Relaxed structures from a DFT study of these cases:
- an O vacancy with added H near the interface of orthorhombic Hf0.5Zr0.5O2(100) on amorphous SiO2
- an O vacancy near the interface of orthorhombic Hf0.5Zr0.5O2(100) on amorphous SiO2

They can include metastable forms and reference structures, such as a clean host or a free molecule. Learned potentials proposed many of the starting structures, and made any amorphous part.

A periodic cell (HHf25O173Si37Zr25, charge +1), relaxed in r2SCAN:
261
Lattice="11.3069 0 0 0.0483 11.343 0 0 0 25.8547" pbc="T T T"
O 11.188 10.272 0.049
O 6.734 1.06 0.164
O 2.874 6.001 0.158
O 4.948 7.644 0.218
O 7.265 8.836 0.248
O 9.306 1.874 0.289
O 0.342 6.772 0.313
O 4.872 4.102 0.414
O 2.451 10.912 0.384
Zr 9.113 4.115 0.946
Hf 1.092 4.964 0.935
Zr 2.429 1.842 0.952
Hf 3.554 9.272 1.026
Zr 11.29 8.598 1.189
Zr 4.643 5.835 1.288
Zr 6.83 10.686 1.275
Hf 10.466 0.608 1.446
Hf 5.918 2.769 1.366
Hf 8.229 7.395 1.392
O 4.255 1.59 1.789
O 10.917 3.685 1.837
O 8.798 10.737 1.752
O 6.596 6.191 1.857
O 1.861 8.445 1.879
O 7.693 3.319 2.441
O 2.032 3.413 2.446
O 5.312 10.094 2.409
O 0.935 1.092 2.485
O 8.898 5.607 2.586
O 4.165 7.919 2.649
O 9.905 7.927 2.558
O 3.215 5.59 2.671
O 11.038 10.233 2.703
O 6.493 1.02 2.756
O 0.703 6.131 2.943
O 5.292 4.021 3.018
O 7.48 8.681 2.964
O 9.789 1.615 3.128
O 3.005 10.734 3.073
Zr 4.594 0.514 3.625
Zr 0.265 2.854 3.621
Zr 7.061 5.117 3.647
Zr 2.422 7.337 3.612
Zr 9.266 9.699 3.723
Hf 7.953 1.814 4.029
Hf 3.43 4.082 4.021
Hf 10.306 6.304 4.012
Hf 5.644 8.602 3.955
Hf 1.25 10.89 4.002
O 3.488 1.99 4.48
O 10.329 4.239 4.528
O 5.821 6.539 4.47
O 1.236 8.796 4.509
O 8.095 11.102 4.548
O 5.064 10.346 5.047
O 0.503 1.294 5.081
O 7.302 3.56 5.076
O 2.754 5.821 5.134
O 9.573 8.095 5.059
O 1.674 3.566 5.239
O 8.466 5.835 5.224
O 3.94 8.093 5.259
O 10.708 10.39 5.308
O 6.183 1.301 5.351
O 4.689 4.258 5.726
O 0.173 6.521 5.733
O 6.962 8.819 5.681
O 9.165 2.011 5.793
O 2.455 11.089 5.757
Zr 2.299 1.815 6.297
Zr 9.112 4.09 6.3
Zr 4.584 6.355 6.272
Zr 0.075 8.633 6.283
Zr 6.86 10.894 6.296
Hf 10.37 0.636 6.65
Hf 8.126 7.434 6.586
Hf 3.646 9.684 6.612
Hf 5.873 2.892 6.665
Hf 1.37 5.146 6.658
O 6.434 6.237 7.116
O 1.933 8.548 7.131
O 4.144 1.743 7.195
O 10.955 3.975 7.19
O 8.678 10.847 7.222
O 0.833 1.144 7.691
O 7.633 3.442 7.743
O 3.158 5.665 7.712
O 9.884 7.971 7.653
O 5.396 10.249 7.681
O 8.783 5.698 7.848
O 2.005 3.405 7.936
O 4.29 7.991 7.865
O 11.033 10.228 7.883
O 6.546 1.162 7.999
O 7.51 8.574 8.338
O 5.247 3.96 8.434
O 0.759 6.275 8.356
O 3.052 10.816 8.405
O 9.771 1.756 8.478
Zr 4.737 0.662 8.933
Zr 6.943 5.243 8.925
Zr 2.52 7.445 8.882
Zr 9.207 9.745 8.925
Zr 0.184 2.915 8.968
Hf 10.208 6.426 9.172
Hf 1.212 10.852 9.193
Hf 3.427 4.092 9.336
Hf 5.695 8.713 9.292
Hf 7.936 1.964 9.369
O 5.687 6.633 9.692
O 1.223 8.79 9.651
O 10.296 4.37 9.829
O 3.515 1.982 9.984
O 8.303 11.311 10.084
O 9.626 8.15 10.232
O 0.525 1.224 10.281
O 2.727 5.851 10.276
O 5.143 10.491 10.288
O 7.308 3.726 10.431
O 8.409 6.011 10.421
O 10.714 10.369 10.445
O 6.153 1.495 10.613
O 1.609 3.552 10.597
O 3.899 8.242 10.562
O 7.062 9.017 10.928
O 11.333 6.559 11.033
O 4.665 4.332 11.056
O 2.239 10.873 11.145
O 9.138 2.231 11.211
Zr 0.185 8.625 11.435
Zr 2.246 1.591 11.519
Zr 9.045 4.326 11.532
Zr 4.444 6.447 11.477
Zr 6.687 11.021 11.598
Hf 10.16 0.533 11.666
Hf 8.261 7.62 11.848
Hf 1.222 5.235 11.88
Hf 5.906 3.099 12.121
O 6.397 6.47 12.157
O 1.862 8.298 12.328
Hf 3.385 9.579 12.366
O 10.874 3.966 12.489
O 8.477 11.232 12.716
O 2.998 5.812 12.856
O 9.903 8.429 12.853
O 3.496 0.884 12.965
O 8.811 5.899 13.022
O 6.114 1.294 13.12
O 5.258 10.395 13.118
O 10.983 10.655 13.119
Si 0.213 2.627 13.199
O 1.873 3.179 13.207
O 7.438 3.904 13.232
O 4.614 7.801 13.204
O 7.312 8.376 13.533
O 4.483 3.377 13.552
Si 6.12 7.328 13.577
H 8.425 11.126 13.677
Si 4.847 0.51 13.805
O 0.769 5.883 13.761
Si 10.402 9.445 14.05
Si 7.822 5.237 14.164
O 2.771 9.862 14.244
Si 2.243 6.104 14.341
Si 3.101 3.45 14.363
O 6.502 6.114 14.624
O 11.042 2.496 14.711
O 0.346 8.775 14.784
O 9.234 9.716 15.148
O 2.808 4.822 15.16
O 2.522 7.414 15.22
Si 1.909 8.921 15.222
O 4.825 0.689 15.421
O 2.859 2.284 15.46
O 8.69 5.01 15.496
O 0.377 0.244 15.995
Si 11.065 1.726 16.125
Si 4.114 1.833 16.375
O 9.502 7.395 16.391
O 9.507 1.559 16.538
O 5.039 3.174 16.531
Si 9.213 8.98 16.632
Si 9.422 5.81 16.717
O 1.793 9.509 16.743
O 10.828 5.06 17.012
O 0.541 2.66 17.189
Si 0.568 10.476 17.186
O 7.495 3.064 17.277
O 7.783 9.174 17.413
O 10.463 9.67 17.416
Si 6.047 3.587 17.736
Si 8.71 2.165 17.808
O 3.693 1.387 17.878
Si 11.106 3.824 18.044
O 6.122 5.163 18.127
O 8.662 5.609 18.112
O 0.877 11.328 18.527
O 9.757 3.103 18.624
O 8.105 0.939 18.654
Si 7.072 8.93 18.89
O 5.578 2.75 19.036
Si 7.35 5.822 18.999
O 5.458 9.069 19.174
Si 4.275 1.845 19.346
O 0.687 4.316 19.277
O 7.312 7.395 19.286
O 1.273 6.89 19.669
O 7.789 9.972 19.895
Si 8.45 0.074 19.971
Si 0.316 10.939 19.997
O 4.74 0.536 20.143
O 0.544 9.359 20.083
O 10.071 11.248 20.104
Si 1.161 5.415 20.338
O 3.307 2.652 20.382
O 7.477 5.064 20.413
O 3.079 8.722 20.399
Si 1.548 8.217 20.564
Si 4.686 8.792 20.599
O 2.625 5.084 20.905
O 0.994 0.425 21.156
O 7.972 0.904 21.246
O 5.082 4.371 21.192
O 5.192 7.437 21.337
Si 3.573 3.903 21.417
O 0.18 5.496 21.634
Si 4.699 0.158 21.724
Si 6.586 4.618 21.685
O 5.061 9.927 21.699
O 1.086 7.907 22.092
O 7.213 3.259 22.266
O 3.272 0.422 22.375
Si 7.239 1.663 22.431
Si 1.701 0.645 22.573
O 5.755 1.042 22.569
O 6.506 5.769 22.826
Si 0.456 6.586 22.811
Si 5.467 7.014 22.879
O 3.382 3.665 23.018
O 1.399 2.124 23.162
O 4.091 6.666 23.644
O 10.407 6.747 23.673
O 6.173 8.213 23.737
O 1.241 10.914 23.689
O 8.099 1.4 23.785
O 1.613 6.171 23.853
Si 2.518 2.848 24.126
Si 2.822 6.921 24.648
O 3.319 1.734 24.97
O 2.656 8.454 25.15
Si 5.887 8.671 25.24
Si 7.93 1.897 25.285
Si 10.194 6.436 25.263
Si 1.142 11.098 25.273
O 1.876 3.583 25.484
O 10.686 4.786 25.524
O 5.21 10.095 25.628
O 7.436 3.399 25.651
O 0.598 1.224 25.803
O 8.643 5.894 25.817
O 9.687 7.983 25.852

A periodic cell (HHf25O173Si37Zr25, charge +1), relaxed in r2SCAN:
261
Lattice="11.3069 0 0 0.0483 11.343 0 0 0 25.8547" pbc="T T T"
O 11.184 10.266 0.042
O 6.73 1.052 0.159
O 2.863 5.998 0.153
O 4.941 7.645 0.218
O 7.261 8.833 0.243
O 9.305 1.865 0.278
O 0.336 6.768 0.3
O 4.873 4.1 0.397
O 2.446 10.911 0.374
Zr 2.424 1.836 0.945
Zr 9.11 4.105 0.932
Hf 1.085 4.961 0.93
Hf 3.552 9.278 1.03
Zr 11.288 8.591 1.179
Zr 4.64 5.829 1.277
Zr 6.832 10.68 1.271
Hf 10.465 0.602 1.438
Hf 5.915 2.763 1.351
Hf 8.226 7.389 1.383
O 8.799 10.732 1.742
O 4.253 1.586 1.778
O 10.915 3.676 1.824
O 6.592 6.188 1.846
O 1.857 8.44 1.871
O 7.69 3.312 2.422
O 2.03 3.407 2.438
O 5.309 10.088 2.401
O 0.936 1.084 2.473
O 9.904 7.92 2.547
O 8.896 5.6 2.573
O 4.16 7.916 2.645
O 6.49 1.014 2.748
O 3.215 5.585 2.66
O 11.037 10.227 2.698
O 0.702 6.124 2.925
O 5.292 4.017 3.002
O 7.48 8.681 2.952
O 9.789 1.612 3.115
O 3.005 10.727 3.056
Zr 4.594 0.509 3.616
Zr 0.266 2.846 3.613
Zr 7.061 5.11 3.634
Zr 2.421 7.332 3.603
Zr 9.267 9.692 3.716
Hf 5.643 8.6 3.946
Hf 7.953 1.809 4.016
Hf 3.431 4.077 4.009
Hf 10.306 6.298 3.998
Hf 1.25 10.884 3.994
O 3.496 1.987 4.47
O 10.332 4.235 4.512
O 5.824 6.536 4.457
O 1.24 8.791 4.498
O 8.101 11.099 4.535
O 9.577 8.088 5.042
O 5.067 10.344 5.039
O 0.506 1.288 5.064
O 7.303 3.554 5.057
O 2.76 5.817 5.121
O 1.68 3.56 5.229
O 8.469 5.829 5.208
O 6.191 1.295 5.344
O 3.942 8.094 5.253
O 10.719 10.379 5.311
O 4.693 4.256 5.712
O 0.185 6.52 5.712
O 6.967 8.819 5.663
O 2.464 11.086 5.742
O 9.171 2.007 5.773
Zr 2.309 1.808 6.293
Zr 9.116 4.08 6.282
Zr 4.592 6.355 6.254
Zr 0.083 8.624 6.276
Zr 6.87 10.889 6.287
Hf 10.37 0.632 6.643
Hf 1.379 5.142 6.642
Hf 8.131 7.434 6.565
Hf 3.653 9.69 6.608
Hf 5.866 2.883 6.653
O 6.436 6.245 7.1
O 1.94 8.553 7.123
O 4.148 1.737 7.193
O 10.962 3.994 7.17
O 8.686 10.836 7.203
O 9.892 7.957 7.623
O 0.838 1.135 7.666
O 7.627 3.446 7.721
O 3.169 5.663 7.698
O 5.405 10.249 7.674
O 8.777 5.692 7.825
O 2.011 3.404 7.926
O 4.304 7.994 7.853
O 11.026 10.23 7.916
O 6.544 1.164 7.998
O 0.775 6.284 8.337
O 7.522 8.579 8.313
O 9.775 1.785 8.435
O 5.253 3.967 8.422
O 3.057 10.817 8.409
Zr 0.187 2.904 8.948
Zr 6.938 5.251 8.907
Zr 2.548 7.438 8.856
Zr 9.205 9.741 8.93
Zr 4.757 0.644 8.959
Hf 10.213 6.4 9.122
Hf 1.214 10.856 9.208
Hf 7.931 1.99 9.339
Hf 3.438 4.087 9.324
Hf 5.71 8.735 9.281
O 1.26 8.784 9.646
O 5.692 6.643 9.68
O 10.288 4.364 9.794
O 8.34 0.013 10.006
O 3.553 1.998 9.984
O 0.562 1.233 10.237
O 9.659 8.123 10.191
O 2.738 5.852 10.268
O 5.181 10.487 10.29
O 7.307 3.752 10.42
O 8.413 6.025 10.399
O 10.765 10.338 10.548
O 6.215 1.491 10.646
O 1.619 3.554 10.582
O 3.909 8.246 10.56
O 7.122 9.034 10.875
O 11.327 6.497 11.011
O 4.673 4.337 11.052
O 9.15 2.276 11.156
O 2.285 10.889 11.152
Zr 0.216 8.518 11.377
Zr 2.251 1.605 11.499
Zr 9.055 4.36 11.507
Zr 4.462 6.445 11.464
Hf 9.978 0.53 11.634
Zr 6.773 11.021 11.7
Hf 8.269 7.646 11.808
Hf 1.261 5.21 11.874
Hf 5.928 3.106 12.12
O 6.417 6.491 12.139
O 1.871 8.292 12.332
Hf 3.406 9.574 12.338
O 10.877 3.971 12.475
O 8.515 11.152 12.603
O 3.014 5.833 12.85
O 9.907 8.592 12.782
O 3.491 0.975 12.983
O 8.846 5.95 13.017
O 5.221 10.432 13.126
O 6.118 1.327 13.154
Si 0.233 2.647 13.19
O 1.889 3.245 13.192
O 7.474 3.943 13.208
O 4.631 7.818 13.197
O 10.933 10.833 13.408
O 7.319 8.414 13.481
O 4.517 3.435 13.566
Si 6.142 7.353 13.556
O 0.774 5.905 13.74
Si 4.835 0.553 13.812
H 0.3 11.222 13.993
Si 10.283 9.43 14.114
Si 7.858 5.269 14.151
O 2.684 9.912 14.199
Si 2.246 6.131 14.325
Si 3.123 3.495 14.355
O 6.542 6.154 14.611
O 11.089 2.526 14.717
O 0.293 8.798 14.771
O 2.819 4.864 15.158
O 2.504 7.453 15.195
Si 1.871 8.944 15.193
O 9.139 9.618 15.214
O 4.794 0.705 15.432
O 2.859 2.334 15.456
O 8.704 5.02 15.496
O 0.363 0.254 15.963
Si 11.069 1.757 16.128
Si 4.099 1.857 16.381
O 9.515 1.589 16.528
O 9.536 7.362 16.48
O 5.043 3.182 16.559
Si 9.194 8.934 16.702
O 1.763 9.528 16.718
Si 9.422 5.773 16.755
O 10.82 5.014 17.046
O 0.559 2.64 17.216
Si 0.543 10.488 17.181
O 7.5 3.053 17.319
O 10.445 9.686 17.426
O 7.773 9.121 17.482
Si 8.716 2.141 17.822
Si 6.048 3.569 17.773
O 3.661 1.405 17.879
Si 11.111 3.788 18.083
O 8.649 5.564 18.14
O 6.116 5.14 18.187
O 0.781 0.022 18.507
O 8.137 0.88 18.632
O 9.768 3.055 18.662
Si 7.065 8.89 18.953
O 5.579 2.707 19.058
Si 7.355 5.79 19.05
O 5.45 9.019 19.197
O 0.698 4.28 19.308
Si 4.255 1.827 19.352
O 7.331 7.361 19.36
O 1.257 6.865 19.664
O 7.763 9.958 19.945
Si 8.448 0.051 19.982
O 0.577 9.357 20.014
Si 0.312 10.933 19.986
O 4.694 0.499 20.136
O 10.063 11.196 20.148
O 3.304 2.646 20.395
Si 1.165 5.398 20.351
O 3.072 8.679 20.412
O 7.498 5.023 20.458
Si 1.533 8.199 20.547
Si 4.673 8.754 20.619
O 2.638 5.087 20.909
O 1.005 0.411 21.14
O 7.97 0.935 21.219
O 5.09 4.356 21.202
Si 3.578 3.899 21.425
O 5.19 7.404 21.354
O 0.183 5.48 21.643
Si 4.684 0.13 21.719
Si 6.587 4.596 21.722
O 5.045 9.899 21.707
O 1.028 7.919 22.066
O 7.198 3.24 22.321
O 3.267 0.404 22.386
Si 7.233 1.641 22.434
O 5.753 1.011 22.549
Si 1.696 0.637 22.567
Si 0.438 6.59 22.806
O 6.503 5.751 22.857
Si 5.465 6.996 22.899
O 3.378 3.665 23.023
O 1.397 2.119 23.149
O 4.088 6.655 23.658
O 10.388 6.74 23.664
O 6.171 8.205 23.74
O 1.223 10.909 23.679
O 8.095 1.353 23.782
O 1.606 6.195 23.838
Si 2.511 2.842 24.122
Si 2.814 6.926 24.65
O 3.313 1.728 24.963
O 2.651 8.459 25.147
Si 5.881 8.67 25.24
Si 7.929 1.88 25.275
Si 10.184 6.431 25.255
Si 1.136 11.093 25.265
O 1.87 3.577 25.477
O 10.681 4.781 25.513
O 7.438 3.386 25.63
O 5.206 10.095 25.624
O 0.593 1.219 25.792
O 8.636 5.887 25.808
O 9.681 7.978 25.843

A periodic cell (HHf25O173Si37Zr25, charge +1), relaxed in r2SCAN:
261
Lattice="11.3069 0 0 0.0483 11.343 0 0 0 25.8547" pbc="T T T"
O 11.179 10.267 0.038
O 6.726 1.055 0.153
O 2.864 5.997 0.151
O 4.935 7.645 0.219
O 7.256 8.83 0.249
O 9.3 1.864 0.274
O 0.334 6.765 0.306
O 4.869 4.101 0.401
O 2.442 10.91 0.375
Zr 2.423 1.835 0.946
Zr 9.108 4.106 0.934
Hf 1.085 4.959 0.929
Hf 3.548 9.28 1.038
Zr 11.288 8.593 1.178
Zr 4.637 5.83 1.28
Zr 6.828 10.684 1.267
Hf 10.463 0.602 1.435
Hf 5.913 2.765 1.352
Hf 8.226 7.389 1.389
O 8.796 10.728 1.741
O 4.251 1.585 1.779
O 10.912 3.677 1.825
O 6.588 6.187 1.85
O 1.855 8.436 1.877
O 7.688 3.314 2.425
O 2.028 3.408 2.439
O 5.317 10.085 2.407
O 0.934 1.086 2.47
O 8.893 5.602 2.582
O 9.907 7.92 2.551
O 6.489 1.017 2.742
O 3.213 5.584 2.664
O 4.159 7.917 2.655
O 11.039 10.227 2.689
O 0.701 6.121 2.937
O 5.29 4.016 3.008
O 7.482 8.666 2.966
O 3.007 10.724 3.048
O 9.786 1.611 3.114
Zr 4.597 0.507 3.616
Zr 0.264 2.849 3.612
Zr 7.057 5.112 3.64
Zr 2.419 7.328 3.61
Zr 9.266 9.693 3.713
Hf 7.95 1.81 4.014
Hf 3.429 4.077 4.015
Hf 10.304 6.297 4.006
Hf 5.646 8.593 3.955
Hf 1.253 10.883 3.987
O 3.49 1.984 4.468
O 10.328 4.235 4.517
O 5.82 6.53 4.469
O 1.242 8.791 4.505
O 8.09 11.097 4.526
O 5.064 10.339 5.04
O 0.506 1.286 5.057
O 7.3 3.555 5.063
O 2.755 5.816 5.13
O 9.574 8.09 5.056
O 1.676 3.56 5.233
O 8.466 5.831 5.225
O 6.179 1.296 5.333
O 3.945 8.086 5.268
O 10.712 10.384 5.283
O 4.688 4.254 5.72
O 0.177 6.517 5.726
O 6.963 8.812 5.68
O 2.463 11.08 5.74
O 9.164 2.01 5.772
Zr 2.311 1.806 6.288
Zr 9.111 4.085 6.292
Zr 4.585 6.349 6.272
Zr 0.075 8.631 6.271
Zr 6.86 10.89 6.283
Hf 10.37 0.63 6.618
Hf 8.13 7.431 6.587
Hf 3.652 9.681 6.615
Hf 5.872 2.881 6.653
Hf 1.369 5.14 6.651
O 6.436 6.239 7.119
O 1.932 8.547 7.134
O 4.144 1.745 7.197
O 10.955 3.974 7.175
O 8.687 10.829 7.176
O 0.829 1.137 7.653
O 7.633 3.445 7.731
O 3.157 5.658 7.706
O 9.892 7.964 7.651
O 5.407 10.242 7.674
O 2.003 3.395 7.928
O 8.794 5.698 7.858
O 4.285 7.99 7.882
O 11.042 10.224 7.853
O 6.538 1.168 7.977
O 7.514 8.562 8.345
O 9.77 1.758 8.444
O 5.26 3.966 8.424
O 0.761 6.274 8.359
O 3.058 10.817 8.4
Zr 0.173 2.892 8.942
Zr 6.955 5.241 8.917
Zr 2.509 7.45 8.879
Zr 9.209 9.752 8.903
Zr 4.761 0.635 8.955
Hf 10.214 6.446 9.185
Hf 1.208 10.858 9.166
Hf 3.446 4.071 9.302
Hf 5.705 8.717 9.304
Hf 7.928 1.949 9.351
O 5.681 6.617 9.707
O 1.218 8.791 9.662
O 10.339 4.389 9.839
O 3.537 1.981 9.984
O 8.261 11.297 9.953
O 0.59 1.23 10.227
O 2.723 5.829 10.262
O 9.636 8.17 10.254
O 5.157 10.474 10.283
O 7.305 3.731 10.426
O 8.423 6.011 10.426
O 10.706 10.406 10.402
O 6.186 1.485 10.636
O 1.613 3.552 10.566
O 3.893 8.217 10.589
O 7.044 8.97 10.954
O 4.647 4.317 11.057
O 0.038 6.566 11.067
O 2.253 10.854 11.146
O 9.168 2.243 11.159
Zr 2.251 1.57 11.501
Zr 9.049 4.315 11.513
Zr 4.462 6.413 11.465
Zr 0.173 8.708 11.453
Hf 10.047 0.484 11.691
Zr 6.769 10.993 11.685
Hf 1.232 5.181 11.751
Hf 8.26 7.607 11.861
Hf 5.916 3.071 12.112
O 6.406 6.409 12.168
Hf 3.383 9.557 12.336
O 1.838 8.303 12.354
O 10.898 3.991 12.495
O 8.511 11.135 12.573
O 2.871 5.841 12.832
O 9.922 8.326 12.897
O 3.492 0.938 12.974
O 8.834 5.861 13.042
O 11.043 10.523 13.033
O 6.099 1.293 13.145
O 5.22 10.384 13.125
Si 0.222 2.627 13.188
O 1.878 3.236 13.188
O 7.469 3.857 13.224
O 4.605 7.707 13.237
O 4.503 3.435 13.553
Si 6.124 7.256 13.594
O 7.302 8.315 13.554
Si 4.829 0.502 13.811
O 0.736 5.95 13.875
Si 10.371 9.426 14.043
Si 7.837 5.18 14.168
H 11.291 6.475 14.173
O 2.757 9.887 14.226
Si 3.112 3.471 14.34
Si 2.312 6.167 14.359
O 6.511 6.042 14.637
O 11.076 2.543 14.713
O 0.329 8.743 14.797
O 2.817 4.858 15.139
O 2.526 7.464 15.244
Si 1.892 8.977 15.218
O 9.229 9.673 15.157
O 4.784 0.69 15.429
O 2.852 2.328 15.452
O 8.712 4.973 15.504
O 0.329 0.248 15.975
Si 11.054 1.747 16.112
Si 4.093 1.846 16.374
O 9.511 7.358 16.395
O 9.494 1.614 16.511
O 5.033 3.176 16.546
Si 9.206 8.951 16.631
Si 9.403 5.779 16.747
O 1.774 9.557 16.738
O 10.822 5.05 17.036
O 0.544 2.653 17.191
Si 0.525 10.496 17.183
O 7.486 3.066 17.317
O 7.778 9.126 17.418
O 10.447 9.653 17.423
Si 8.711 2.163 17.81
Si 6.031 3.577 17.762
O 3.652 1.406 17.875
Si 11.11 3.805 18.061
O 8.639 5.585 18.132
O 6.1 5.152 18.166
O 0.756 0.026 18.515
O 8.146 0.905 18.631
O 9.761 3.088 18.642
Si 7.064 8.907 18.894
Si 7.335 5.807 19.032
O 5.56 2.724 19.05
O 5.448 9.036 19.165
Si 4.242 1.836 19.347
O 0.699 4.297 19.287
O 7.316 7.38 19.317
O 1.263 6.877 19.66
O 7.762 9.967 19.891
Si 8.443 0.058 19.971
O 0.578 9.364 20.032
Si 0.301 10.937 19.996
O 4.691 0.512 20.13
O 10.053 11.195 20.167
Si 1.16 5.408 20.342
O 3.29 2.65 20.394
O 7.477 5.048 20.443
O 3.082 8.689 20.404
Si 1.543 8.208 20.549
Si 4.686 8.768 20.597
O 2.628 5.09 20.909
O 0.996 0.424 21.143
O 7.944 0.923 21.215
O 5.079 4.361 21.196
O 5.2 7.42 21.34
Si 3.568 3.902 21.423
O 0.176 5.489 21.634
Si 4.683 0.138 21.713
Si 6.576 4.607 21.71
O 5.063 9.912 21.687
O 1.048 7.916 22.07
O 7.198 3.25 22.296
O 3.263 0.394 22.38
Si 7.223 1.651 22.425
O 5.738 1.03 22.549
Si 1.694 0.637 22.567
Si 0.441 6.591 22.804
O 6.492 5.758 22.85
Si 5.461 7.009 22.888
O 3.376 3.669 23.023
O 1.399 2.119 23.152
O 4.079 6.673 23.645
O 10.391 6.743 23.666
O 6.167 8.211 23.74
O 1.222 10.909 23.678
O 8.087 1.37 23.773
O 1.603 6.189 23.842
Si 2.513 2.843 24.123
Si 2.81 6.929 24.649
O 3.314 1.728 24.964
O 2.642 8.459 25.155
Si 5.876 8.669 25.243
Si 7.924 1.886 25.271
Si 10.185 6.43 25.257
Si 1.134 11.093 25.263
O 1.869 3.576 25.479
O 10.679 4.78 25.513
O 7.434 3.39 25.633
O 5.202 10.095 25.628
O 0.591 1.22 25.791
O 8.636 5.887 25.813
O 9.68 7.977 25.846
